Relaxed structures from a DFT study of these cases:
- the reaction Hf(Me2amd)2* + H(Me2amd)(g) → Hf(Me2amd)3* + H* (on O) (Me2amd = N,N'-dimethylacetamidinate) at a top Hf atom (originally bonded to 6 O) on bare monoclinic HfO2(-111)
- a top Hf atom (originally bonded to 6 O) carrying 2 Me2amd (the surface has 2 H on its O atoms; Me2amd = N,N'-dimethylacetamidinate) on bare monoclinic HfO2(-111)
- a top Hf atom (originally bonded to 6 O) carrying 3 Me2amd (the surface has 3 H on its O atoms; Me2amd = N,N'-dimethylacetamidinate) on bare monoclinic HfO2(-111)

They can include metastable forms and reference structures, such as a clean host or a free molecule. Learned potentials proposed many of the starting structures, and made any amorphous part.

A slab (C12H30Hf36N6O72), relaxed in r2SCAN+rVV10 with the first 36 atoms held:
156
Lattice="11.8704 0 0 -4.9449 11.0328 0 0 0 27.5" pbc="T T F"
O 7.925 3.174 6
O 2.319 6.852 6
O -3.286 10.529 6
O 10.59 0.415 6.448
O 4.985 4.093 6.448
O -0.62 7.771 6.448
O 4.385 0.5 6.553
O -1.22 4.177 6.553
O 5.045 7.855 6.553
O 8.164 0.628 6.949
Hf 9.442 2.306 6.904
O 2.559 4.306 6.949
Hf 3.837 5.984 6.904
O -3.046 7.983 6.949
Hf -1.768 9.662 6.904
O 1.771 1.988 7.136
O 8.036 5.665 7.136
O 2.431 9.343 7.136
Hf 3.791 2.556 7.16
Hf -1.815 6.234 7.16
Hf 4.451 9.911 7.16
Hf 6.25 0.095 7.445
Hf 0.579 0.316 7.425
Hf 0.645 3.773 7.445
Hf 6.844 3.994 7.425
Hf 6.91 7.45 7.445
Hf 1.239 7.671 7.425
O 5.826 2.099 7.943
O 0.221 5.776 7.943
O 6.486 9.454 7.943
O -0.571 2.208 8.154
O 5.695 5.886 8.154
O 0.089 9.564 8.154
O 8.513 3.061 8.492
O 2.908 6.738 8.492
O -2.697 10.416 8.492
O 3.728 2.921 9.128
O -1.862 6.59 9.131
O 4.397 10.248 9.128
O 6.634 0.174 9.496
O 1.03 3.858 9.494
O 7.313 7.535 9.5
O 0.231 0.266 9.716
O 6.495 3.948 9.746
O 0.891 7.63 9.729
Hf 5.491 2.032 10.031
Hf 6.146 9.359 10.011
Hf -0.122 5.706 10.068
O 4.201 0.439 10.15
Hf -0.286 2.243 10.24
O -1.386 4.093 10.211
O 4.877 7.772 10.18
Hf 5.998 5.92 10.28
Hf 0.361 9.597 10.262
Hf 8.533 3.524 10.539
Hf 2.932 7.176 10.487
Hf -2.682 10.934 10.477
O 9.646 1.665 10.567
O 4.067 5.342 10.616
O -1.565 9.054 10.615
Hf 8.361 0.121 10.738
Hf 2.736 3.778 10.759
Hf -2.803 7.423 10.761
O 2.446 9.181 11.037
O 1.698 1.881 11.081
O 8.066 5.514 11.063
O 7.208 1.919 11.28
O 1.631 5.612 11.279
O -3.986 9.299 11.283
O 4.428 2.809 11.623
O -1.11 6.532 11.649
O 5.183 10.211 11.615
O -0.34 2.626 12.299
O 6.123 6.493 12.265
O 0.459 10.194 12.256
H -1.193 2.972 12.628
O 3.298 7.28 12.624
O -2.367 10.995 12.57
O 8.843 3.541 12.663
O 8.034 0.019 12.812
O 2.391 3.745 12.88
O -3.119 7.396 12.886
O 0.856 7.613 13.23
Hf 2.197 9.107 13.159
O 6.435 3.842 13.319
Hf 7.802 5.424 13.318
Hf -3.563 9.408 13.298
Hf 1.322 1.912 13.426
Hf 7.637 2.079 13.448
Hf 4.475 3.252 13.549
Hf 2.054 5.784 13.471
Hf 5.197 10.466 13.565
O 0.268 0.138 13.737
Hf -1.078 7.028 13.687
Hf -0.612 10.94 13.729
O 5.704 1.494 13.896
Hf 5.177 7.1 13.858
O 6.442 8.804 13.9
O 0.164 5.288 13.971
O 4.028 5.24 14.093
O -1.682 9.131 14.168
O 9.462 1.24 14.282
O 3.241 1.7 14.318
O 3.955 9.024 14.31
O -2.303 5.491 14.48
O 6.655 6.178 14.781
O 1.028 9.963 14.827
O 0.392 2.789 14.91
H 9.865 1.781 15.018
H 1.55 10.604 15.319
Hf -0.819 4.304 15.434
H 5.988 4.113 15.578
N 2.052 6.688 15.616
N 7.66 2.876 15.727
N -0.233 7.263 15.811
H 3.879 5.794 16.102
H 5.612 2.48 16.241
C 6.341 3.3 16.22
C 1.034 7.329 16.221
H -2.218 7.624 16.326
H 3.889 7.563 16.292
N 9.845 2.525 16.405
C 3.285 6.648 16.412
H -1.169 9.017 16.572
C 8.53 2.507 16.663
C -1.223 7.927 16.654
H -0.157 1.741 16.842
H 2.216 3.783 17.024
H 8.132 5.766 17.032
H 6.397 3.74 17.218
H 10.382 0.687 17.339
C 10.715 1.731 17.272
N 0.299 4.5 17.294
N -1.795 5.15 17.346
C 1.344 8.173 17.439
H 2.345 8.592 17.373
H 3.097 6.537 17.48
H 0.638 8.993 17.527
H -1.13 7.643 17.705
C 1.53 3.999 17.843
C 8.805 5.569 17.871
C 8.082 1.979 18.005
H 8.388 0.933 18.081
H 7.007 2.025 18.142
C -0.73 4.892 18.063
H 10.768 2.129 18.293
H 1.391 3.065 18.408
H 1.288 7.582 18.36
H 2.017 4.719 18.512
H 8.333 4.805 18.506
H 8.873 6.488 18.466
H 8.574 2.504 18.827
C -0.631 4.985 19.556
H 0.141 5.704 19.841
H -0.332 4.023 19.978
H -1.576 5.289 20

A slab (C12H30Hf36N6O72), relaxed in r2SCAN+rVV10 with the first 36 atoms held:
156
Lattice="11.8704 0 0 -4.9449 11.0328 0 0 0 27.5" pbc="T T F"
O 7.925 3.174 6
O 2.319 6.852 6
O -3.286 10.529 6
O 10.59 0.415 6.448
O 4.985 4.093 6.448
O -0.62 7.771 6.448
O 4.385 0.5 6.553
O -1.22 4.177 6.553
O 5.045 7.855 6.553
O 8.164 0.628 6.949
Hf 9.442 2.306 6.904
O 2.559 4.306 6.949
Hf 3.837 5.984 6.904
O -3.046 7.983 6.949
Hf -1.768 9.662 6.904
O 1.771 1.988 7.136
O 8.036 5.665 7.136
O 2.431 9.343 7.136
Hf 3.791 2.556 7.16
Hf -1.815 6.234 7.16
Hf 4.451 9.911 7.16
Hf 6.25 0.095 7.445
Hf 0.579 0.316 7.425
Hf 0.645 3.773 7.445
Hf 6.844 3.994 7.425
Hf 6.91 7.45 7.445
Hf 1.239 7.671 7.425
O 5.826 2.099 7.943
O 0.221 5.776 7.943
O 6.486 9.454 7.943
O -0.571 2.208 8.154
O 5.695 5.886 8.154
O 0.089 9.564 8.154
O 8.513 3.061 8.492
O 2.908 6.738 8.492
O -2.697 10.416 8.492
O 3.728 2.921 9.127
O -1.862 6.59 9.131
O 4.397 10.248 9.128
O 6.634 0.174 9.496
O 1.03 3.858 9.493
O 7.313 7.534 9.5
O 0.231 0.266 9.715
O 6.495 3.948 9.746
O 0.891 7.63 9.728
Hf 5.491 2.032 10.031
Hf 6.147 9.359 10.011
O 4.201 0.439 10.15
Hf -0.122 5.706 10.068
Hf -0.286 2.243 10.24
O -1.386 4.093 10.211
O 4.877 7.772 10.179
Hf 5.998 5.92 10.28
Hf 0.361 9.597 10.262
Hf 8.533 3.524 10.539
Hf 2.932 7.176 10.487
Hf -2.682 10.934 10.477
O 9.646 1.665 10.566
O 4.067 5.342 10.616
O -1.565 9.053 10.614
Hf 8.361 0.121 10.738
Hf 2.736 3.778 10.759
Hf -2.803 7.423 10.76
O 2.446 9.181 11.037
O 1.699 1.881 11.08
O 8.066 5.514 11.062
O 7.208 1.919 11.28
O 1.631 5.612 11.279
O -3.986 9.299 11.283
O 4.428 2.809 11.623
O -1.11 6.532 11.648
O 5.183 10.212 11.615
O -0.34 2.626 12.299
O 6.123 6.493 12.265
O 0.459 10.194 12.256
H -1.193 2.972 12.628
O 3.298 7.28 12.624
O -2.366 10.994 12.569
O 8.842 3.541 12.663
O 8.033 0.018 12.811
O 2.391 3.745 12.879
O -3.119 7.396 12.886
O 0.855 7.613 13.23
Hf 2.197 9.106 13.159
O 6.435 3.842 13.318
Hf 7.802 5.423 13.318
Hf -3.563 9.408 13.299
Hf 1.321 1.914 13.428
Hf 7.637 2.079 13.448
Hf 4.475 3.252 13.549
Hf 2.054 5.783 13.471
Hf 5.197 10.466 13.565
O 0.268 0.139 13.737
Hf -1.078 7.027 13.687
Hf -0.612 10.939 13.73
O 5.704 1.493 13.895
Hf 5.177 7.1 13.858
O 6.442 8.805 13.902
O 0.163 5.287 13.968
O 4.028 5.24 14.092
O -1.682 9.131 14.168
O 9.463 1.242 14.28
O 3.241 1.699 14.317
O 3.955 9.024 14.31
O -2.303 5.491 14.48
O 6.654 6.177 14.781
O 1.027 9.962 14.827
O 0.394 2.792 14.911
H 9.866 1.782 15.017
H 1.55 10.603 15.32
Hf -0.819 4.307 15.436
H 5.986 4.108 15.577
N 2.05 6.685 15.618
N 7.661 2.876 15.727
N -0.234 7.26 15.812
H 3.876 5.789 16.106
H 5.614 2.477 16.245
C 6.342 3.298 16.221
C 1.033 7.327 16.222
H -2.22 7.623 16.326
H 3.889 7.558 16.292
N 9.847 2.525 16.402
C 3.283 6.644 16.414
H -1.17 9.015 16.571
C 8.533 2.507 16.662
C -1.224 7.926 16.654
H -0.154 1.74 16.838
H 2.217 3.791 17.029
H 8.129 5.765 17.035
H 6.398 3.741 17.217
H 10.385 0.685 17.332
C 10.717 1.729 17.268
N 0.297 4.5 17.297
N -1.798 5.15 17.348
C 1.342 8.173 17.439
H 2.344 8.59 17.375
H 3.094 6.537 17.482
H 0.638 8.995 17.522
H -1.132 7.642 17.706
C 1.528 4.001 17.847
C 8.801 5.568 17.873
C 8.087 1.982 18.005
H 8.386 0.933 18.079
H 7.013 2.035 18.148
C -0.733 4.89 18.065
H 10.771 2.125 18.289
H 1.392 3.064 18.407
H 1.282 7.585 18.361
H 2.012 4.721 18.52
H 8.33 4.805 18.509
H 8.871 6.488 18.468
H 8.587 2.502 18.825
C -0.637 4.982 19.558
H 0.105 5.731 19.844
H -0.298 4.031 19.978
H -1.592 5.248 20.004

A slab (C12H30Hf36N6O72), relaxed in r2SCAN+rVV10 with the first 36 atoms held:
156
Lattice="11.8704 0 0 -4.9449 11.0328 0 0 0 27.5" pbc="T T F"
O 7.925 3.174 6
O 2.319 6.852 6
O -3.286 10.529 6
O 10.59 0.415 6.448
O 4.985 4.093 6.448
O -0.62 7.771 6.448
O 4.385 0.5 6.553
O -1.22 4.177 6.553
O 5.045 7.855 6.553
O 8.164 0.628 6.949
Hf 9.442 2.306 6.904
O 2.559 4.306 6.949
Hf 3.837 5.984 6.904
O -3.046 7.983 6.949
Hf -1.768 9.662 6.904
O 1.771 1.988 7.136
O 8.036 5.665 7.136
O 2.431 9.343 7.136
Hf 3.791 2.556 7.16
Hf -1.815 6.234 7.16
Hf 4.451 9.911 7.16
Hf 6.25 0.095 7.445
Hf 0.579 0.316 7.425
Hf 0.645 3.773 7.445
Hf 6.844 3.994 7.425
Hf 6.91 7.45 7.445
Hf 1.239 7.671 7.425
O 5.826 2.099 7.943
O 0.221 5.776 7.943
O 6.486 9.454 7.943
O -0.571 2.208 8.154
O 5.695 5.886 8.154
O 0.089 9.564 8.154
O 8.513 3.061 8.492
O 2.908 6.738 8.492
O -2.697 10.416 8.492
O 3.731 2.922 9.121
O -1.864 6.587 9.126
O 4.4 10.254 9.13
O 6.638 0.178 9.494
O 1.028 3.849 9.494
O 7.306 7.541 9.496
O 0.241 0.274 9.717
O 6.491 3.945 9.745
O 0.886 7.63 9.729
Hf 5.497 2.029 10.031
Hf 6.141 9.367 10.013
O 4.2 0.439 10.129
Hf -0.118 5.705 10.057
O -1.38 4.089 10.231
O 4.873 7.78 10.183
Hf -0.302 2.243 10.251
Hf 5.996 5.922 10.275
Hf 0.377 9.599 10.263
Hf 8.529 3.526 10.546
Hf 2.924 7.207 10.511
Hf -2.663 10.913 10.466
O 9.646 1.668 10.577
O 4.068 5.351 10.615
O -1.561 9.055 10.626
Hf 2.755 3.801 10.732
Hf -2.819 7.427 10.744
Hf 8.356 0.106 10.752
O 8.058 5.519 11.043
O 2.433 9.194 11.046
O 1.711 1.871 11.086
O 7.213 1.918 11.282
O 1.626 5.61 11.265
O -3.982 9.306 11.276
O 4.424 2.805 11.608
O -1.124 6.533 11.627
O 5.197 10.226 11.623
O 0.454 10.237 12.231
O 6.117 6.501 12.256
O -0.304 2.576 12.354
O 2.55 0 12.592
O 3.28 7.253 12.637
H -1.147 2.933 12.694
O 8.838 3.565 12.664
O 8.046 0.029 12.818
O 2.4 3.726 12.841
O -3.14 7.39 12.855
O 0.848 7.57 13.23
Hf 1.465 1.79 13.257
O 6.425 3.865 13.275
Hf 7.77 5.439 13.316
Hf 2.111 9.174 13.28
Hf -3.57 9.411 13.296
Hf 7.641 2.089 13.437
Hf 2.037 5.753 13.439
Hf 4.479 3.26 13.536
Hf -1.095 7.042 13.621
Hf 5.181 10.472 13.578
O 0.278 0.161 13.797
Hf 5.143 7.114 13.836
Hf -0.484 10.903 13.819
O 5.709 1.55 13.886
O 0.106 5.241 13.89
O 6.437 8.809 13.878
O 4.01 5.236 14.095
O -1.705 9.086 14.137
O 9.465 1.265 14.278
O 3.962 9.014 14.316
O 3.239 1.716 14.355
O -2.337 5.545 14.53
O 0.981 9.941 14.744
O 6.624 6.187 14.773
H 9.869 1.856 14.976
O 0.626 2.916 14.985
H 5.937 4.104 15.514
Hf -0.834 4.549 15.517
H 1.187 2.694 15.735
N 7.697 3.007 15.703
N 1.99 6.518 15.66
N -0.299 7.024 15.855
C 6.359 3.362 16.197
H 3.829 5.666 16.169
C 0.991 7.203 16.217
H 3.838 7.44 16.245
H 5.704 2.488 16.283
N 9.91 2.656 16.313
H -2.274 7.506 16.319
C 3.237 6.536 16.437
H -1.17 8.871 16.437
C 8.588 2.673 16.617
C -1.274 7.803 16.63
H -0.188 1.616 16.669
C 10.72 1.765 17.15
H 8.056 5.81 17.081
H 6.398 3.875 17.159
H 2.313 8.559 17.236
H 10.255 0.778 17.252
H 2.201 3.961 17.327
C 1.297 8.186 17.319
H 0.628 9.037 17.256
N 0.205 4.502 17.476
N -1.882 5.19 17.451
H 3.053 6.507 17.512
H -1.187 7.619 17.704
C 8.711 5.637 17.938
H 8.277 1.119 18.029
C 8.185 2.209 17.996
C 1.425 4.05 18.09
H 10.896 2.16 18.157
H 7.158 2.452 18.242
C -0.854 4.887 18.206
H 1.173 7.718 18.303
H 8.779 6.578 18.5
H 1.32 3.067 18.575
H 8.225 4.902 18.592
H 8.849 2.61 18.762
H 1.805 4.747 18.849
C -0.828 4.949 19.704
H -0.138 5.728 20.038
H -0.468 4.007 20.124
H -1.814 5.165 20.11

A slab (C12H30Hf36N6O72), relaxed in r2SCAN+rVV10 with the first 36 atoms held:
156
Lattice="11.8704 0 0 -4.9449 11.0328 0 0 0 27.5" pbc="T T F"
O 7.925 3.174 6
O 2.319 6.852 6
O -3.286 10.529 6
O 10.59 0.415 6.448
O 4.985 4.093 6.448
O -0.62 7.771 6.448
O 4.385 0.5 6.553
O -1.22 4.177 6.553
O 5.045 7.855 6.553
O 8.164 0.628 6.949
Hf 9.442 2.306 6.904
O 2.559 4.306 6.949
Hf 3.837 5.984 6.904
O -3.046 7.983 6.949
Hf -1.768 9.662 6.904
O 1.771 1.988 7.136
O 8.036 5.665 7.136
O 2.431 9.343 7.136
Hf 3.791 2.556 7.16
Hf -1.815 6.234 7.16
Hf 4.451 9.911 7.16
Hf 6.25 0.095 7.445
Hf 0.579 0.316 7.425
Hf 0.645 3.773 7.445
Hf 6.844 3.994 7.425
Hf 6.91 7.45 7.445
Hf 1.239 7.671 7.425
O 5.826 2.099 7.943
O 0.221 5.776 7.943
O 6.486 9.454 7.943
O -0.571 2.208 8.154
O 5.695 5.886 8.154
O 0.089 9.564 8.154
O 8.513 3.061 8.492
O 2.908 6.738 8.492
O -2.697 10.416 8.492
O 3.731 2.93 9.126
O -1.866 6.587 9.13
O 4.398 10.244 9.13
O 6.637 0.182 9.494
O 1.029 3.856 9.492
O 7.31 7.526 9.503
O 0.239 0.266 9.722
O 6.499 3.951 9.739
O 0.881 7.626 9.727
Hf 5.49 2.032 10.033
Hf 6.148 9.361 10.01
O 4.199 0.446 10.134
Hf -0.124 5.702 10.068
Hf -0.28 2.237 10.239
O -1.385 4.085 10.211
O 4.878 7.774 10.196
Hf 5.983 5.92 10.279
Hf 0.375 9.6 10.262
Hf 8.539 3.495 10.512
Hf 2.912 7.203 10.496
Hf -2.669 10.937 10.491
O 9.648 1.656 10.564
O 4.062 5.354 10.609
O -1.558 9.052 10.629
Hf 8.351 0.101 10.751
Hf 2.74 3.788 10.756
Hf -2.798 7.435 10.752
O 2.427 9.194 11.04
O 1.717 1.887 11.082
O 8.069 5.495 11.066
O 7.212 1.927 11.284
O 1.627 5.61 11.273
O -3.984 9.29 11.276
O 4.445 2.843 11.618
O -1.134 6.51 11.646
O 5.194 10.205 11.622
O 0.449 10.247 12.224
O -0.315 2.602 12.294
O 6.119 6.46 12.294
H -1.159 2.934 12.646
O 3.307 7.259 12.612
O -2.392 11.006 12.593
O 8.851 3.549 12.658
O 8.048 0.035 12.82
O 2.405 3.753 12.889
O -3.146 7.37 12.877
Hf 7.882 5.36 13.217
O 0.846 7.577 13.164
Hf 2.074 9.199 13.284
Hf -3.564 9.406 13.291
Hf 1.366 1.869 13.408
O 6.458 3.897 13.377
Hf 7.639 2.071 13.471
Hf 4.476 3.261 13.548
Hf 2.039 5.79 13.462
Hf 5.195 10.461 13.568
Hf -1.079 7.037 13.68
O 0.259 0.114 13.758
O 5.704 1.551 13.832
Hf 5.055 7.144 13.776
Hf -0.527 10.92 13.798
O 6.439 8.756 13.94
O 0.156 5.281 13.971
O 4.054 5.277 14.11
O -1.72 9.086 14.148
O 9.493 1.257 14.262
O 3.257 1.725 14.342
O 3.961 9.004 14.277
O -2.324 5.486 14.494
O 0.967 9.976 14.732
O 0.385 2.756 14.883
O 6.672 6.189 14.886
H 9.906 1.776 15.002
Hf -0.791 4.267 15.422
H 7.208 6.816 15.381
H 5.941 3.992 15.609
N 2.056 6.75 15.581
N 7.664 2.83 15.736
N -0.232 7.289 15.796
H 3.851 5.824 16.13
C 6.334 3.194 16.243
C 1.037 7.398 16.182
H 3.913 7.6 16.244
H 5.638 2.347 16.26
N 9.851 2.511 16.426
C 3.279 6.708 16.393
H -2.211 7.584 16.36
H -1.212 9.025 16.545
C 8.537 2.441 16.665
C -1.22 7.936 16.652
H 2.34 3.735 16.759
H -0.137 1.752 16.856
H 6.38 3.628 17.245
N 0.459 4.469 17.192
C 10.736 1.73 17.29
H 8.225 5.502 17.294
H 2.351 8.704 17.275
H 10.421 0.682 17.361
N -1.628 5.113 17.408
C 1.347 8.298 17.358
H 0.656 9.135 17.375
H 3.073 6.654 17.462
C 1.718 3.932 17.633
H -1.086 7.676 17.705
H 8.377 0.774 17.96
C 8.083 1.827 17.966
C -0.511 4.835 18.039
H 7.008 1.865 18.101
C 9.004 5.437 18.057
H 1.603 2.978 18.168
H 10.785 2.131 18.31
H 2.264 4.619 18.291
H 1.267 7.764 18.311
H -2.835 6.403 18.58
H 8.574 2.285 18.827
H 8.684 4.68 18.786
C -0.307 4.879 19.524
H 0.521 5.549 19.767
H -0.031 3.892 19.901
H -1.2 5.219 20.044

A slab (C12H30Hf36N6O72), relaxed in r2SCAN+rVV10 with the first 36 atoms held:
156
Lattice="11.8704 0 0 -4.9449 11.0328 0 0 0 27.5" pbc="T T F"
O 7.925 3.174 6
O 2.319 6.852 6
O -3.286 10.529 6
O 10.59 0.415 6.448
O 4.985 4.093 6.448
O -0.62 7.771 6.448
O 4.385 0.5 6.553
O -1.22 4.177 6.553
O 5.045 7.855 6.553
O 8.164 0.628 6.949
Hf 9.442 2.306 6.904
O 2.559 4.306 6.949
Hf 3.837 5.984 6.904
O -3.046 7.983 6.949
Hf -1.768 9.662 6.904
O 1.771 1.988 7.136
O 8.036 5.665 7.136
O 2.431 9.343 7.136
Hf 3.791 2.556 7.16
Hf -1.815 6.234 7.16
Hf 4.451 9.911 7.16
Hf 6.25 0.095 7.445
Hf 0.579 0.316 7.425
Hf 0.645 3.773 7.445
Hf 6.844 3.994 7.425
Hf 6.91 7.45 7.445
Hf 1.239 7.671 7.425
O 5.826 2.099 7.943
O 0.221 5.776 7.943
O 6.486 9.454 7.943
O -0.571 2.208 8.154
O 5.695 5.886 8.154
O 0.089 9.564 8.154
O 8.513 3.061 8.492
O 2.908 6.738 8.492
O -2.697 10.416 8.492
O 3.731 2.929 9.126
O -1.866 6.587 9.13
O 4.398 10.244 9.13
O 6.636 0.183 9.494
O 1.029 3.856 9.492
O 7.31 7.526 9.503
O 0.239 0.266 9.721
O 6.499 3.951 9.739
O 0.881 7.626 9.727
Hf 5.489 2.032 10.032
Hf 6.148 9.361 10.01
O 4.198 0.445 10.134
Hf -0.124 5.702 10.068
Hf -0.281 2.237 10.239
O -1.386 4.085 10.21
O 4.878 7.774 10.197
Hf 5.983 5.92 10.279
Hf 0.375 9.6 10.262
Hf 8.539 3.496 10.511
Hf 2.912 7.203 10.496
Hf -2.669 10.936 10.491
O 9.647 1.656 10.563
O 4.062 5.353 10.609
O -1.558 9.052 10.629
Hf 8.351 0.101 10.75
Hf 2.74 3.788 10.755
Hf -2.798 7.435 10.752
O 2.428 9.194 11.039
O 1.716 1.887 11.083
O 8.069 5.495 11.066
O 7.213 1.928 11.284
O 1.628 5.61 11.274
O -3.984 9.29 11.276
O 4.444 2.841 11.617
O -1.134 6.509 11.647
O 5.195 10.207 11.622
O 0.449 10.247 12.223
O -0.316 2.602 12.293
O 6.119 6.462 12.294
H -1.161 2.934 12.645
O 3.308 7.259 12.612
O -2.393 11.007 12.593
O 8.853 3.549 12.658
O 8.048 0.037 12.817
O 2.404 3.753 12.889
O -3.146 7.37 12.877
Hf 7.882 5.361 13.217
O 0.846 7.578 13.161
Hf 2.074 9.199 13.283
Hf -3.565 9.406 13.29
Hf 1.365 1.868 13.405
O 6.458 3.896 13.373
Hf 7.639 2.069 13.467
Hf 4.475 3.261 13.547
Hf 2.04 5.79 13.462
Hf 5.194 10.465 13.569
Hf -1.077 7.039 13.682
O 0.258 0.115 13.758
O 5.704 1.551 13.831
Hf 5.055 7.146 13.776
Hf -0.527 10.921 13.797
O 6.439 8.758 13.941
O 0.158 5.284 13.98
O 4.054 5.276 14.108
O -1.72 9.088 14.145
O 9.485 1.254 14.274
O 3.256 1.725 14.343
O 3.961 9.007 14.274
O -2.324 5.488 14.494
O 0.967 9.977 14.731
O 0.379 2.754 14.88
O 6.67 6.184 14.886
H 9.886 1.771 15.025
Hf -0.799 4.262 15.421
H 7.209 6.797 15.396
H 5.906 3.945 15.589
N 2.064 6.762 15.577
N 7.665 2.842 15.739
N -0.223 7.304 15.791
H 3.866 5.845 16.114
C 6.327 3.175 16.24
C 1.044 7.408 16.181
H 3.916 7.623 16.239
H 5.661 2.306 16.282
N 9.847 2.513 16.435
C 3.29 6.725 16.385
H -2.203 7.6 16.355
H -1.201 9.04 16.542
C -1.211 7.951 16.647
C 8.531 2.472 16.68
H 2.272 3.596 16.725
H -0.153 1.705 16.819
H 6.359 3.632 17.232
N 0.458 4.465 17.185
C 10.739 1.733 17.297
H 2.355 8.71 17.283
H 10.39 0.701 17.419
N -1.623 5.128 17.412
H 8.202 5.386 17.409
C 1.354 8.298 17.364
H 0.659 9.131 17.394
H 3.091 6.662 17.455
C 1.722 3.919 17.61
H -1.077 7.69 17.7
H 7.142 1.348 17.873
C 8.018 1.981 18.014
C -0.497 4.861 18.034
H 2.34 4.648 18.146
C 9.041 5.476 18.103
H 10.855 2.175 18.294
H 1.602 3.038 18.256
H 1.28 7.752 18.311
H -2.824 6.51 18.477
H 8.771 1.428 18.565
H 7.71 2.825 18.636
H 8.836 4.826 18.965
C -0.319 4.959 19.52
H 0.725 4.867 19.811
H -0.709 5.914 19.879
H -0.888 4.173 20.025
